Relaxed structures: Sr2CaNAs

In Sr2CaNAs, one As atom in 6 was replaced by C or S. All runs used one cell of 30 atoms, in which the atoms and the lattice relaxed.

Sr2CaNAs (Imma), relaxed in r2SCAN:
{"group": "Imma", "cell": {"a": 7.169, "b": 9.44, "c": 7.266}, "sites": [["As", "4e", 0, 0.25, 0.484], ["Ca", "4e", 0, 0.25, 0.0686], ["N", "4a", 0, 0, 0], ["Sr", "8g", 0.25, 0.0306, 0.75]]}

Sr2CaNAs (Imma), relaxed in PBEsol:
{"group": "Imma", "cell": {"a": 7.102, "b": 9.362, "c": 7.204}, "sites": [["As", "4e", 0, 0.25, 0.5161], ["Ca", "4e", 0, 0.25, 0.9328], ["N", "4a", 0, 0, 0], ["Sr", "8g", 0.25, 0.0302, 0.25]]}

Sr2CaNAs (Imma), relaxed in r2SCAN+D3(BJ):
{"group": "Imma", "cell": {"a": 7.121, "b": 9.39, "c": 7.228}, "sites": [["As", "4e", 0, 0.25, 0.5159], ["Ca", "4e", 0, 0.25, 0.932], ["N", "4a", 0, 0, 0], ["Sr", "8g", 0.25, 0.0303, 0.25]]}

C substituting for As in Sr2CaNAs (Imma), 1 in 6, spin-polarized, relaxed in r2SCAN:
{"group": "Imm2", "cell": {"a": 9.4, "b": 21.617, "c": 7.148}, "sites": [["As", "2b", 0, 0.5, 0.754], ["As", "4d", 0, 0.1571, 0.7657], ["As", "4d", 0, 0.3241, 0.2444], ["C", "2a", 0, 0, 0.2607], ["Ca", "2a", 0, 0, 0.8623], ["Ca", "2b", 0, 0.5, 0.1743], ["Ca", "4d", 0, 0.1747, 0.1763], ["Ca", "4d", 0, 0.3446, 0.8281], ["N", "4c", 0.249, 0, 0.748], ["N", "8e", 0.25, 0.1657, 0.2543], ["Sr", "8e", 0.1946, 0.075, 0.47], ["Sr", "8e", 0.2166, 0.2409, 0.5336], ["Sr", "8e", 0.2183, 0.4095, 0.473]]}

C substituting for As in Sr2CaNAs (Imma), 1 in 6, spin-polarized, relaxed in PBEsol:
{"group": "Imm2", "cell": {"a": 9.333, "b": 21.407, "c": 7.069}, "sites": [["As", "2b", 0, 0.5, 0.7517], ["As", "4d", 0, 0.157, 0.7655], ["As", "4d", 0, 0.3238, 0.2462], ["C", "2a", 0, 0, 0.2597], ["Ca", "2a", 0, 0, 0.8654], ["Ca", "2b", 0, 0.5, 0.1747], ["Ca", "4d", 0, 0.1747, 0.1772], ["Ca", "4d", 0, 0.3445, 0.8277], ["N", "4c", 0.2487, 0, 0.7476], ["N", "8e", 0.2499, 0.3342, 0.7545], ["Sr", "8e", 0.1939, 0.0745, 0.468], ["Sr", "8e", 0.2167, 0.2407, 0.5344], ["Sr", "8e", 0.2186, 0.4096, 0.4731]]}

C substituting for As in Sr2CaNAs (Imma), 1 in 6, spin-polarized, relaxed in r2SCAN+D3(BJ):
{"group": "Imm2", "cell": {"a": 9.345, "b": 21.479, "c": 7.111}, "sites": [["As", "2a", 0, 0, 0.2464], ["As", "4d", 0, 0.1757, 0.7556], ["As", "4d", 0, 0.3426, 0.2341], ["C", "2b", 0, 0.5, 0.7415], ["Ca", "2a", 0, 0, 0.8252], ["Ca", "2b", 0, 0.5, 0.1368], ["Ca", "4d", 0, 0.1553, 0.1719], ["Ca", "4d", 0, 0.3252, 0.8236], ["N", "4c", 0.2487, 0.5, 0.2519], ["N", "8e", 0.2499, 0.3344, 0.7456], ["Sr", "8e", 0.1944, 0.425, 0.5299], ["Sr", "8e", 0.2166, 0.2589, 0.467], ["Sr", "8e", 0.2184, 0.0904, 0.5264]]}

C substituting for As in Sr2CaNAs (Imma), 1 in 6, spin-polarized, relaxed in HSE06:
{"group": "Imm2", "cell": {"a": 9.41, "b": 21.59, "c": 7.143}, "sites": [["As", "2b", 0, 0.5, 0.7536], ["As", "4d", 0, 0.1581, 0.7655], ["As", "4d", 0, 0.3247, 0.2443], ["C", "2a", 0, 0, 0.2616], ["Ca", "2a", 0, 0, 0.8602], ["Ca", "2b", 0, 0.5, 0.1755], ["Ca", "4d", 0, 0.1738, 0.1786], ["Ca", "4d", 0, 0.3437, 0.8256], ["N", "4c", 0.2489, 0, 0.7483], ["N", "8e", 0.2498, 0.1656, 0.254], ["Sr", "8e", 0.1958, 0.0754, 0.4718], ["Sr", "8e", 0.2178, 0.2414, 0.5314], ["Sr", "8e", 0.2186, 0.4098, 0.4741]]}

S substituting for As in Sr2CaNAs (Imma), 1 in 6, spin-polarized, relaxed in r2SCAN:
{"group": "Imm2", "cell": {"a": 9.385, "b": 21.63, "c": 7.25}, "sites": [["As", "2a", 0, 0, 0.2382], ["As", "4d", 0, 0.1702, 0.7648], ["As", "4d", 0, 0.3391, 0.2327], ["Ca", "2a", 0, 0, 0.8185], ["Ca", "2b", 0, 0.5, 0.1664], ["Ca", "4d", 0, 0.1621, 0.181], ["Ca", "4d", 0, 0.3246, 0.8217], ["N", "4c", 0.2465, 0.5, 0.2513], ["N", "8e", 0.2483, 0.334, 0.7489], ["S", "2b", 0, 0.5, 0.7602], ["Sr", "8e", 0.214, 0.4188, 0.509], ["Sr", "8e", 0.2178, 0.2549, 0.4826], ["Sr", "8e", 0.2187, 0.0875, 0.5129]]}

S substituting for As in Sr2CaNAs (Imma), 1 in 6, spin-polarized, relaxed in PBEsol:
{"group": "Imm2", "cell": {"a": 9.306, "b": 21.422, "c": 7.187}, "sites": [["As", "2a", 0, 0, 0.2387], ["As", "4d", 0, 0.17, 0.7647], ["As", "4d", 0, 0.3389, 0.2328], ["Ca", "2a", 0, 0, 0.8176], ["Ca", "2b", 0, 0.5, 0.166], ["Ca", "4d", 0, 0.1623, 0.1819], ["Ca", "4d", 0, 0.3251, 0.8208], ["N", "4c", 0.2464, 0.5, 0.251], ["N", "8e", 0.2484, 0.334, 0.7489], ["S", "2b", 0, 0.5, 0.7597], ["Sr", "8e", 0.2139, 0.4189, 0.5093], ["Sr", "8e", 0.2179, 0.2549, 0.4827], ["Sr", "8e", 0.2185, 0.0875, 0.5129]]}

S substituting for As in Sr2CaNAs (Imma), 1 in 6, spin-polarized, relaxed in r2SCAN+D3(BJ):
{"group": "Imm2", "cell": {"a": 9.33, "b": 21.474, "c": 7.213}, "sites": [["As", "2a", 0, 0, 0.2385], ["As", "4d", 0, 0.1699, 0.7648], ["As", "4d", 0, 0.3387, 0.2326], ["Ca", "2a", 0, 0, 0.8183], ["Ca", "2b", 0, 0.5, 0.1657], ["Ca", "4d", 0, 0.1621, 0.1812], ["Ca", "4d", 0, 0.3245, 0.8218], ["N", "4c", 0.2464, 0.5, 0.2511], ["N", "8e", 0.2483, 0.334, 0.7489], ["S", "2b", 0, 0.5, 0.7604], ["Sr", "8e", 0.2138, 0.4188, 0.5089], ["Sr", "8e", 0.2178, 0.2548, 0.4831], ["Sr", "8e", 0.2186, 0.0874, 0.5126]]}
